Relaxed structures from a DFT study of Ti substituting for Al at the (101)[010] symmetric tilt grain boundary in θ-CuAl2

They can include metastable forms and reference structures, such as a clean host or a free molecule. Learned potentials proposed many of the starting structures, and made any amorphous part.

A periodic cell (Al63Cu32Ti), relaxed in r2SCAN:
96
Lattice="12.0028 0 0 0 12.0028 0 0 0 9.5995" pbc="T T T"
Al 2.038 0.976 0
Al 5.079 2.023 0.003
Ti 0.844 3.848 0.009
Al 6.958 3.952 -0.001
Al 11.027 8.08 0
Cu 3.051 2.97 1.209
Cu 8.989 2.998 1.205
Cu 5.984 5.986 1.198
Cu 11.971 6.051 1.21
Cu 2.985 8.985 1.195
Cu 8.98 9.009 1.2
Cu 6.011 11.98 1.197
Cu 12.002 11.988 1.204
Al 9.935 0.931 2.412
Al 3.982 0.95 2.403
Al 6.968 2.034 2.412
Al 0.978 2.086 2.385
Al 5.07 3.944 2.409
Al 11.088 3.981 2.388
Al 2.021 5.021 2.369
Al 8.049 5.046 2.391
Al 3.931 6.932 2.411
Al 9.954 6.982 2.406
Al 6.947 8.038 2.401
Al 0.945 8.071 2.41
Al 5.036 9.951 2.397
Al 11.036 9.969 2.413
Al 2.045 11.049 2.392
Al 8.042 11.042 2.402
Cu 0.011 0.043 3.592
Cu 3.037 3.002 3.605
Cu 9.046 3.015 3.593
Cu 0.002 6.037 3.606
Cu 6.01 5.999 3.601
Cu 3.001 9.01 3.599
Cu 8.994 9.002 3.6
Cu 6.003 11.995 3.597
Al 2.059 0.981 4.797
Al 8.054 0.969 4.794
Al 5.086 2.044 4.798
Al 11.094 2.094 4.796
Al 1.015 4.015 4.805
Al 6.992 3.962 4.798
Al 3.959 5.052 4.799
Al 9.986 5.061 4.8
Al 8.058 6.948 4.804
Al 2.049 6.962 4.799
Al 5.034 8.032 4.799
Al 11.05 8.084 4.8
Al 6.947 9.948 4.796
Al 0.963 9.994 4.796
Al 3.946 11.059 4.797
Al 9.966 11.058 4.796
Cu 0.013 0.043 6
Cu 3.037 3.002 5.995
Cu 9.045 3.015 6.001
Cu 0.003 6.037 5.996
Cu 6.009 5.999 5.996
Cu 2.998 9.009 5.995
Cu 8.994 9.006 5.998
Cu 6.005 11.992 5.996
Al 3.979 0.945 7.191
Al 9.935 0.933 7.179
Al 6.97 2.032 7.179
Al 0.977 2.085 7.214
Al 5.069 3.945 7.189
Al 11.087 3.98 7.215
Al 2.016 5.018 7.239
Al 8.048 5.048 7.206
Al 3.934 6.934 7.184
Al 9.952 6.984 7.194
Al 6.949 8.035 7.2
Al 0.946 8.069 7.191
Al 5.037 9.948 7.197
Al 11.037 9.97 7.182
Al 2.043 11.047 7.201
Al 8.043 11.044 7.193
Cu 3.053 2.966 8.39
Cu 8.988 2.998 8.388
Cu 5.983 5.985 8.402
Cu 11.967 6.053 8.391
Cu 2.987 8.985 8.399
Cu 8.982 9.011 8.398
Cu 6.009 11.983 8.397
Cu 12.001 11.988 8.387
Al 8.044 0.954 9.598
Al 10.945 1.94 9.596
Al 3.913 5.008 9.598
Al 9.975 5.042 9.596
Al 2.006 6.914 9.598
Al 8.041 6.949 9.595
Al 5.032 8.031 9.596
Al 6.944 9.944 9.597
Al 0.952 9.959 9.596
Al 3.946 11.047 9.595
Al 9.958 11.044 9.598

A periodic cell (Al111Cu56Ti), relaxed in r2SCAN with the first 28 atoms held:
168
Lattice="9.0021 -3.8423 0 6.0014 7.6847 0 0 0 26.5595" pbc="T T T"
Cu 6.043 -1.487 0
Al 4.078 0.1 0
Al 10.079 0.101 0
Al 1.006 0.968 0
Al 7.007 0.969 0
Cu 3.042 2.355 0
Cu 9.043 2.356 0
Al 7.079 3.943 0
Al 13.08 3.943 0
Al 4.006 4.811 0
Al 10.007 4.811 0
Cu 6.042 6.198 0
Al 8.067 -1.391 1.569
Al 5.066 2.451 1.569
Al 11.068 2.452 1.569
Al 8.067 6.294 1.569
Cu 8.968 -3.787 1.955
Cu 5.968 0.055 1.955
Cu 11.969 0.055 1.955
Cu 8.968 3.897 1.955
Cu 8.968 -3.787 24.604
Cu 5.968 0.055 24.604
Cu 11.969 0.055 24.604
Cu 8.968 3.897 24.604
Al 8.067 -1.391 24.991
Al 5.066 2.451 24.991
Al 11.068 2.452 24.991
Al 8.067 6.294 24.991
Al 2.099 1.59 2.362
Al 8.104 1.588 2.367
Al 5.104 5.429 2.371
Al 11.104 5.433 2.369
Al 3.968 0.086 3.501
Al 9.973 0.084 3.503
Al 6.971 3.925 3.508
Al 12.972 3.924 3.513
Cu 9.006 -2.253 3.811
Cu 6.005 1.592 3.812
Cu 12.008 1.591 3.816
Cu 9.006 5.435 3.815
Al 6.959 -0.758 4.173
Al 3.967 3.092 4.175
Al 9.966 3.088 4.175
Al 6.963 6.931 4.177
Al 2.061 1.595 5.364
Al 8.052 1.589 5.354
Al 5.045 5.438 5.378
Al 11.056 5.427 5.372
Cu 3.015 -0.753 5.699
Cu 9.01 -0.76 5.694
Cu 6.009 3.088 5.706
Cu 12.006 3.083 5.711
Al 8.053 -3.099 6.043
Al 5.072 0.739 6.043
Al 11.064 0.737 6.045
Al 8.049 4.595 6.041
Al 6.97 -0.761 7.24
Al 3.97 3.091 7.247
Al 9.956 3.1 7.231
Al 6.971 6.935 7.244
Cu 3.03 0.742 7.572
Cu 9.027 0.756 7.553
Cu 5.995 4.607 7.579
Cu 12.015 4.577 7.597
Al 3.986 -1.598 7.915
Al 10.001 -1.597 7.893
Al 12.916 2.208 7.941
Al 6.975 2.259 7.898
Al 8.07 -3.091 9.1
Al 5.09 0.722 9.122
Al 8.042 4.616 9.085
Al 10.984 0.735 9.232
Cu 8.995 2.277 9.435
Cu 6.033 -1.616 9.498
Cu 3.054 2.22 9.46
Cu 5.978 6.096 9.472
Al 8.081 -0.096 9.723
Al 2.044 -0.089 9.768
Al 5.065 3.743 9.789
Al 11.021 3.729 9.81
Al 3.915 -1.585 10.919
Al 9.944 -1.591 10.887
Al 6.955 2.244 10.913
Al 12.864 2.2 10.954
Cu 3.082 3.723 11.343
Cu 9.002 3.804 11.307
Cu 6.045 7.627 11.332
Cu 6.143 -0.076 11.365
Al 6.889 -2.547 11.745
Al 3.999 1.377 11.717
Al 6.957 5.249 11.709
Ti 9.584 1.097 11.827
Al 10.87 3.637 13.131
Cu 8.947 -2.399 13.287
Al 5.009 -0.978 13.291
Al 10.982 -0.97 13.291
Al 1.93 -0.097 13.322
Cu 11.967 1.423 13.288
Cu 5.992 1.454 13.315
Al 14.033 2.799 13.289
Al 7.983 2.927 13.297
Al 4.96 3.711 13.294
Cu 8.981 5.338 13.294
Al 7.908 -0.191 13.631
Al 9.948 1.385 14.801
Al 6.883 -2.558 14.857
Al 3.924 1.353 14.883
Al 6.954 5.221 14.871
Cu 6.007 -0.084 15.282
Cu 3.057 3.738 15.263
Cu 9.042 3.802 15.263
Cu 6.022 7.588 15.259
Al 3.912 -1.596 15.667
Al 9.932 -1.649 15.657
Al 6.906 2.245 15.656
Al 12.907 2.213 15.651
Al 2.037 -0.107 16.796
Al 8.053 -0.122 16.766
Al 5.05 3.726 16.805
Al 11.04 3.732 16.797
Cu 6.012 -1.626 17.113
Cu 3.012 2.222 17.126
Cu 9.012 2.219 17.067
Cu 6.002 6.065 17.116
Al 11.043 0.725 17.444
Al 8.043 -3.114 17.461
Al 5.049 0.726 17.489
Al 8.047 4.578 17.476
Al 3.962 -1.621 18.665
Al 9.968 -1.615 18.655
Al 6.971 2.234 18.651
Al 12.952 2.225 18.651
Cu 3.003 0.727 18.999
Cu 9.003 0.729 18.966
Cu 5.997 4.576 18.995
Cu 12.006 4.572 18.995
Al 6.957 -0.764 19.327
Al 3.959 3.069 19.343
Al 9.957 3.069 19.316
Al 6.96 6.917 19.332
Al 8.044 -3.108 20.524
Al 5.047 0.731 20.526
Al 11.041 0.735 20.518
Al 8.051 4.568 20.516
Cu 2.999 -0.77 20.869
Cu 9.002 -0.765 20.855
Cu 6.004 3.075 20.867
Cu 11.999 3.073 20.863
Al 2.045 1.582 21.2
Al 8.049 1.58 21.184
Al 5.046 5.425 21.198
Al 11.048 5.421 21.2
Al 6.959 -0.761 22.383
Al 3.962 3.078 22.39
Al 9.958 3.076 22.386
Al 6.955 6.923 22.389
Cu 8.998 -2.255 22.746
Cu 6.003 1.584 22.75
Cu 12.003 1.582 22.746
Cu 8.999 5.425 22.749
Al 3.964 0.078 23.058
Al 9.965 0.08 23.054
Al 6.962 3.919 23.063
Al 12.964 3.919 23.062
Al 2.098 1.586 24.195
Al 8.102 1.584 24.194
Al 5.1 5.427 24.196
Al 11.104 5.426 24.197

A periodic cell (Al111Cu56Ti), relaxed in r2SCAN with the first 28 atoms held:
168
Lattice="9.0021 -3.8423 0 6.0014 7.6847 0 0 0 26.5595" pbc="T T T"
Cu 6.043 -1.487 0
Al 4.078 0.1 0
Al 10.079 0.101 0
Al 1.006 0.968 0
Al 7.007 0.969 0
Cu 3.042 2.355 0
Cu 9.043 2.356 0
Al 7.079 3.943 0
Al 13.08 3.943 0
Al 4.006 4.811 0
Al 10.007 4.811 0
Cu 6.042 6.198 0
Al 8.067 -1.391 1.569
Al 5.066 2.451 1.569
Al 11.068 2.452 1.569
Al 8.067 6.294 1.569
Cu 8.968 -3.787 1.955
Cu 5.968 0.055 1.955
Cu 11.969 0.055 1.955
Cu 8.968 3.897 1.955
Cu 8.968 -3.787 24.604
Cu 5.968 0.055 24.604
Cu 11.969 0.055 24.604
Cu 8.968 3.897 24.604
Al 8.067 -1.391 24.991
Al 5.066 2.451 24.991
Al 11.068 2.452 24.991
Al 8.067 6.294 24.991
Al 2.099 1.588 2.367
Al 8.109 1.581 2.368
Al 5.102 5.429 2.364
Al 11.109 5.427 2.367
Al 3.971 0.079 3.494
Al 9.973 0.075 3.523
Al 6.968 3.924 3.496
Al 12.972 3.921 3.514
Cu 9.006 -2.26 3.827
Cu 6.006 1.591 3.806
Cu 12.008 1.588 3.817
Cu 9.009 5.424 3.806
Al 6.968 -0.758 4.177
Al 3.957 3.079 4.174
Al 9.967 3.08 4.177
Al 6.971 6.924 4.173
Al 2.057 1.584 5.378
Al 8.053 1.584 5.353
Al 5.054 5.43 5.369
Al 11.063 5.421 5.37
Cu 3.019 -0.767 5.684
Cu 9.017 -0.774 5.728
Cu 6.01 3.084 5.689
Cu 12.019 3.076 5.715
Al 5.053 0.74 6.015
Al 8.072 4.577 6.038
Al 8.077 -3.114 6.059
Al 11.059 0.736 6.05
Al 6.939 -0.739 7.21
Al 3.979 3.077 7.226
Al 9.982 3.087 7.241
Al 6.999 6.905 7.236
Cu 3.026 0.737 7.563
Cu 9.01 0.76 7.561
Cu 6.024 4.585 7.557
Cu 12.041 4.58 7.594
Al 3.959 -1.604 7.899
Al 6.979 2.246 7.897
Al 12.97 2.219 7.929
Al 9.979 -1.613 7.952
Al 8.079 -3.1 9.136
Al 11.041 0.729 9.135
Al 5.062 0.76 9.075
Al 8.051 4.602 9.106
Cu 3.04 2.261 9.44
Cu 9.006 2.271 9.447
Cu 5.993 -1.599 9.45
Cu 6.018 6.069 9.452
Al 7.946 -0.006 9.731
Al 5.049 3.756 9.746
Al 2.005 -0.044 9.781
Al 11.05 3.748 9.781
Al 3.88 -1.61 10.892
Ti 9.823 -1.535 10.902
Al 12.926 2.23 10.941
Al 6.887 2.271 10.907
Cu 5.963 -0.048 11.298
Cu 9.055 3.749 11.33
Cu 3.081 3.798 11.344
Cu 5.997 7.558 11.348
Al 6.939 -2.472 11.699
Al 9.937 1.342 11.713
Al 3.836 1.374 11.692
Al 6.915 5.177 11.712
Al 7.958 -0.123 13.112
Al 1.882 -0.092 13.183
Cu 8.915 -2.394 13.329
Al 5.002 -1.003 13.264
Al 10.951 -0.964 13.276
Cu 5.941 1.452 13.259
Cu 11.951 1.477 13.324
Al 8 2.831 13.277
Al 13.993 2.83 13.319
Al 4.921 3.721 13.306
Al 10.911 3.725 13.284
Cu 8.946 5.321 13.264
Al 3.886 1.333 14.834
Al 6.921 -2.468 14.871
Al 9.902 1.36 14.865
Al 6.917 5.211 14.851
Cu 6.025 -0.063 15.227
Cu 3.015 3.752 15.241
Cu 9.008 3.779 15.235
Cu 6.032 7.615 15.259
Al 3.902 -1.606 15.63
Al 6.882 2.249 15.641
Al 9.893 -1.609 15.677
Al 12.886 2.233 15.672
Al 2.039 -0.11 16.8
Al 8.021 -0.085 16.793
Al 5.024 3.747 16.794
Al 11.022 3.758 16.782
Cu 5.997 -1.595 17.089
Cu 2.998 2.233 17.102
Cu 8.995 2.242 17.094
Cu 5.994 6.082 17.102
Al 8.034 -3.098 17.469
Al 5.032 0.745 17.457
Al 11.035 0.74 17.46
Al 8.035 4.586 17.462
Al 3.951 -1.6 18.65
Al 9.955 -1.599 18.657
Al 6.953 2.243 18.654
Al 12.95 2.241 18.652
Cu 2.993 0.741 18.989
Cu 8.995 0.75 18.986
Cu 5.995 4.587 18.985
Cu 11.994 4.594 18.979
Al 6.947 -0.748 19.326
Al 3.951 3.084 19.325
Al 9.948 3.091 19.322
Al 6.947 6.928 19.337
Al 8.032 -3.093 20.518
Al 5.037 0.74 20.52
Al 11.04 0.743 20.517
Al 8.035 4.584 20.523
Cu 2.99 -0.76 20.867
Cu 8.995 -0.754 20.862
Cu 5.99 3.084 20.864
Cu 11.992 3.087 20.857
Al 2.035 1.588 21.194
Al 8.037 1.592 21.192
Al 5.034 5.431 21.19
Al 11.038 5.434 21.191
Al 6.952 -0.757 22.384
Al 3.952 3.083 22.385
Al 9.954 3.086 22.383
Al 6.952 6.927 22.386
Cu 8.992 -2.253 22.747
Cu 5.993 1.587 22.747
Cu 11.995 1.589 22.745
Cu 8.994 5.431 22.75
Al 3.961 0.08 23.058
Al 9.963 0.081 23.058
Al 6.96 3.921 23.06
Al 12.961 3.923 23.054
Al 2.094 1.588 24.193
Al 8.095 1.588 24.194
Al 5.095 5.43 24.192
Al 11.1 5.429 24.195

A periodic cell (Al111Cu56Ti), relaxed in r2SCAN with the first 28 atoms held:
168
Lattice="9.0021 -3.8423 0 6.0014 7.6847 0 0 0 26.5595" pbc="T T T"
Cu 6.043 -1.487 0
Al 4.078 0.1 0
Al 10.079 0.101 0
Al 1.006 0.968 0
Al 7.007 0.969 0
Cu 3.042 2.355 0
Cu 9.043 2.356 0
Al 7.079 3.943 0
Al 13.08 3.943 0
Al 4.006 4.811 0
Al 10.007 4.811 0
Cu 6.042 6.198 0
Al 8.067 -1.391 1.569
Al 5.066 2.451 1.569
Al 11.068 2.452 1.569
Al 8.067 6.294 1.569
Cu 8.968 -3.787 1.955
Cu 5.968 0.055 1.955
Cu 11.969 0.055 1.955
Cu 8.968 3.897 1.955
Cu 8.968 -3.787 24.604
Cu 5.968 0.055 24.604
Cu 11.969 0.055 24.604
Cu 8.968 3.897 24.604
Al 8.067 -1.391 24.991
Al 5.066 2.451 24.991
Al 11.068 2.452 24.991
Al 8.067 6.294 24.991
Al 2.097 1.59 2.371
Al 8.104 1.587 2.37
Al 5.1 5.429 2.369
Al 11.104 5.427 2.372
Al 3.964 0.082 3.512
Al 9.967 0.08 3.518
Al 6.966 3.923 3.507
Al 12.971 3.917 3.514
Cu 9 -2.256 3.822
Cu 6.002 1.585 3.817
Cu 12.003 1.587 3.816
Cu 9.003 5.431 3.817
Al 6.959 -0.76 4.179
Al 3.958 3.082 4.176
Al 9.959 3.081 4.178
Al 6.956 6.923 4.18
Al 2.048 1.593 5.378
Al 8.049 1.584 5.377
Al 5.049 5.427 5.368
Al 11.051 5.43 5.369
Cu 2.998 -0.757 5.711
Cu 9.001 -0.766 5.719
Cu 6.002 3.08 5.702
Cu 12 3.073 5.712
Al 8.052 -3.111 6.05
Al 11.049 0.731 6.048
Al 8.05 4.579 6.042
Al 5.05 0.741 6.056
Al 6.956 -0.758 7.249
Al 3.952 3.084 7.25
Al 9.959 3.08 7.244
Al 6.961 6.921 7.246
Cu 3.004 0.749 7.594
Cu 9.003 0.732 7.598
Cu 6.001 4.571 7.583
Cu 12.012 4.584 7.578
Al 3.97 -1.6 7.908
Al 9.956 -1.61 7.936
Al 6.962 2.232 7.92
Al 12.961 2.229 7.925
Al 8.045 -3.131 9.123
Al 5.037 0.746 9.134
Al 11.046 0.745 9.137
Al 8.076 4.573 9.09
Cu 6.011 -1.606 9.464
Cu 2.988 2.242 9.49
Cu 9.017 2.236 9.462
Cu 6.032 6.045 9.465
Al 2.047 -0.103 9.78
Al 8.043 -0.101 9.826
Al 5.067 3.712 9.788
Al 11.063 3.744 9.778
Al 3.921 -1.59 10.935
Al 12.928 2.252 10.925
Al 9.893 -1.614 10.965
Al 6.953 2.203 10.96
Cu 6.019 -0.072 11.322
Cu 3.076 3.783 11.326
Cu 9.078 3.778 11.305
Cu 6.071 7.566 11.315
Al 7.028 -2.431 11.717
Al 9.953 1.374 11.729
Al 7.004 5.171 11.695
Al 3.913 1.384 11.752
Cu 9.045 -2.479 13.283
Al 5.14 -1.072 13.285
Al 10.933 -0.853 13.283
Al 1.991 -0.18 13.296
Ti 8.04 -0.115 13.292
Cu 5.947 1.484 13.286
Cu 12.033 1.486 13.285
Al 14.137 2.745 13.282
Al 8.116 2.785 13.284
Al 4.918 3.702 13.301
Al 10.999 3.712 13.293
Cu 9.034 5.272 13.285
Al 3.912 1.379 14.821
Al 9.954 1.373 14.834
Al 7.028 -2.434 14.857
Al 7 5.165 14.872
Cu 6.018 -0.071 15.25
Cu 3.071 3.783 15.246
Cu 9.077 3.779 15.264
Cu 6.068 7.566 15.253
Al 3.923 -1.587 15.634
Al 9.893 -1.616 15.599
Al 6.955 2.207 15.606
Al 12.93 2.256 15.64
Al 8.042 -0.105 16.737
Al 2.049 -0.103 16.782
Al 5.067 3.714 16.772
Al 11.065 3.749 16.785
Cu 6.01 -1.605 17.104
Cu 2.989 2.242 17.078
Cu 9.02 2.236 17.103
Cu 6.032 6.046 17.101
Al 8.04 -3.129 17.443
Al 5.036 0.743 17.441
Al 11.047 0.745 17.433
Al 8.072 4.573 17.477
Al 9.957 -1.612 18.633
Al 6.967 2.233 18.647
Al 12.968 2.233 18.64
Al 3.973 -1.601 18.658
Cu 3.003 0.746 18.97
Cu 9.004 0.731 18.965
Cu 6.001 4.57 18.981
Cu 12.01 4.583 18.986
Al 6.959 -0.759 19.314
Al 3.956 3.081 19.315
Al 9.96 3.083 19.322
Al 6.964 6.919 19.318
Al 8.048 -3.107 20.511
Al 5.047 0.739 20.506
Al 11.047 0.733 20.515
Al 8.048 4.579 20.52
Cu 9.002 -0.765 20.846
Cu 2.999 -0.757 20.854
Cu 6.001 3.08 20.861
Cu 12.002 3.074 20.853
Al 2.045 1.587 21.185
Al 8.046 1.582 21.184
Al 5.049 5.428 21.194
Al 11.047 5.428 21.191
Al 6.959 -0.76 22.38
Al 3.961 3.083 22.385
Al 9.961 3.082 22.382
Al 6.961 6.925 22.382
Cu 8.998 -2.256 22.74
Cu 6 1.584 22.743
Cu 12.002 1.586 22.745
Cu 9.003 5.43 22.744
Al 9.964 0.08 23.048
Al 3.961 0.081 23.053
Al 6.967 3.92 23.057
Al 12.968 3.918 23.052
Al 2.096 1.586 24.192
Al 8.101 1.584 24.192
Al 5.101 5.426 24.192
Al 11.103 5.427 24.192

A periodic cell (Al111Cu56Ti), relaxed in r2SCAN with the first 28 atoms held:
168
Lattice="9.0021 -3.8423 0 6.0014 7.6847 0 0 0 26.5595" pbc="T T T"
Cu 6.043 -1.487 0
Al 4.078 0.1 0
Al 10.079 0.101 0
Al 1.006 0.968 0
Al 7.007 0.969 0
Cu 3.042 2.355 0
Cu 9.043 2.356 0
Al 7.079 3.943 0
Al 13.08 3.943 0
Al 4.006 4.811 0
Al 10.007 4.811 0
Cu 6.042 6.198 0
Al 8.067 -1.391 1.569
Al 5.066 2.451 1.569
Al 11.068 2.452 1.569
Al 8.067 6.294 1.569
Cu 8.968 -3.787 1.955
Cu 5.968 0.055 1.955
Cu 11.969 0.055 1.955
Cu 8.968 3.897 1.955
Cu 8.968 -3.787 24.604
Cu 5.968 0.055 24.604
Cu 11.969 0.055 24.604
Cu 8.968 3.897 24.604
Al 8.067 -1.391 24.991
Al 5.066 2.451 24.991
Al 11.068 2.452 24.991
Al 8.067 6.294 24.991
Al 2.108 1.586 2.364
Al 8.101 1.592 2.368
Al 5.108 5.424 2.367
Al 11.099 5.432 2.366
Al 3.975 0.079 3.517
Al 9.976 0.077 3.487
Al 6.969 3.921 3.522
Al 12.971 3.926 3.491
Cu 9.007 -2.253 3.797
Cu 6.002 1.594 3.817
Cu 12.014 1.58 3.811
Cu 8.998 5.436 3.816
Al 6.963 -0.755 4.181
Al 3.961 3.077 4.187
Al 9.975 3.093 4.157
Al 6.958 6.931 4.178
Al 8.075 1.599 5.346
Al 2.046 1.596 5.381
Al 5.055 5.413 5.386
Al 11.044 5.438 5.374
Cu 9.019 -0.76 5.678
Cu 2.987 -0.744 5.707
Cu 6.021 3.064 5.735
Cu 12.025 3.079 5.68
Al 8.047 -3.1 6.01
Al 5.055 0.724 6.044
Al 11.072 0.737 6.019
Al 8.053 4.592 6.055
Al 6.978 -0.759 7.234
Al 9.981 3.094 7.206
Al 3.968 3.087 7.263
Al 6.959 6.938 7.255
Cu 9.063 0.774 7.524
Cu 3.016 0.753 7.61
Cu 6.01 4.576 7.61
Cu 12.009 4.577 7.553
Al 3.943 -1.61 7.904
Al 9.951 -1.578 7.935
Al 7.017 2.199 7.939
Al 12.94 2.235 7.925
Al 8.038 -3.052 9.117
Al 5.118 0.712 9.126
Al 11.026 0.723 9.141
Al 8.035 4.61 9.135
Cu 9.039 2.289 9.449
Cu 5.947 -1.646 9.465
Cu 3.068 2.223 9.495
Cu 5.982 6.116 9.474
Al 2.055 -0.11 9.805
Ti 8.076 -0.145 9.751
Al 5.074 3.752 9.825
Al 11.027 3.751 9.769
Al 6.952 2.188 10.929
Al 12.902 2.237 10.922
Al 3.895 -1.617 10.956
Al 9.962 -1.632 10.96
Cu 5.986 -0.085 11.355
Cu 3.065 3.769 11.356
Cu 9.03 3.782 11.353
Cu 6.052 7.607 11.354
Al 6.965 -2.418 11.689
Al 9.884 1.361 11.688
Al 6.916 5.219 11.74
Al 3.923 1.365 11.752
Al 7.937 -0.098 13.077
Cu 8.963 -2.358 13.32
Al 4.991 -0.994 13.314
Al 11.007 -0.978 13.315
Al 1.908 -0.111 13.302
Cu 5.944 1.47 13.331
Cu 11.925 1.48 13.277
Al 7.941 2.908 13.305
Al 13.917 2.939 13.289
Al 4.917 3.738 13.324
Al 10.905 3.74 13.286
Cu 8.944 5.322 13.319
Al 9.885 1.352 14.841
Al 6.939 -2.435 14.855
Al 3.913 1.372 14.88
Al 6.906 5.216 14.86
Cu 6.031 -0.06 15.26
Cu 3.027 3.794 15.262
Cu 9.028 3.77 15.259
Cu 6.027 7.614 15.255
Al 3.897 -1.608 15.671
Al 9.903 -1.598 15.677
Al 6.894 2.241 15.684
Al 12.9 2.25 15.666
Al 2.039 -0.091 16.805
Al 8.035 -0.097 16.811
Al 11.036 3.749 16.8
Al 5.029 3.754 16.804
Cu 6.002 -1.599 17.106
Cu 3.002 2.246 17.114
Cu 9.003 2.237 17.107
Cu 6.005 6.089 17.109
Al 8.039 -3.097 17.475
Al 5.036 0.747 17.482
Al 11.043 0.752 17.475
Al 8.039 4.586 17.47
Al 3.952 -1.6 18.664
Al 9.957 -1.6 18.661
Al 6.96 2.245 18.663
Al 12.959 2.246 18.667
Cu 2.996 0.746 19
Cu 9 0.745 18.995
Cu 5.998 4.593 18.992
Cu 11.997 4.591 18.993
Al 6.952 -0.753 19.339
Al 3.953 3.089 19.338
Al 9.952 3.091 19.333
Al 6.952 6.933 19.339
Al 8.036 -3.097 20.528
Al 5.038 0.743 20.526
Al 11.042 0.745 20.524
Al 8.04 4.586 20.525
Cu 2.991 -0.758 20.872
Cu 8.998 -0.756 20.871
Cu 5.996 3.086 20.867
Cu 11.993 3.088 20.871
Al 2.038 1.59 21.201
Al 8.039 1.59 21.197
Al 5.035 5.431 21.196
Al 11.037 5.432 21.2
Al 6.954 -0.757 22.386
Al 3.956 3.084 22.389
Al 9.955 3.085 22.39
Al 6.951 6.927 22.387
Cu 5.994 1.588 22.749
Cu 8.994 -2.253 22.751
Cu 11.996 1.587 22.75
Cu 8.992 5.432 22.754
Al 3.961 0.082 23.062
Al 9.962 0.08 23.065
Al 6.96 3.923 23.062
Al 12.961 3.921 23.065
Al 2.096 1.588 24.197
Al 8.095 1.589 24.196
Al 5.097 5.43 24.196
Al 11.097 5.431 24.195
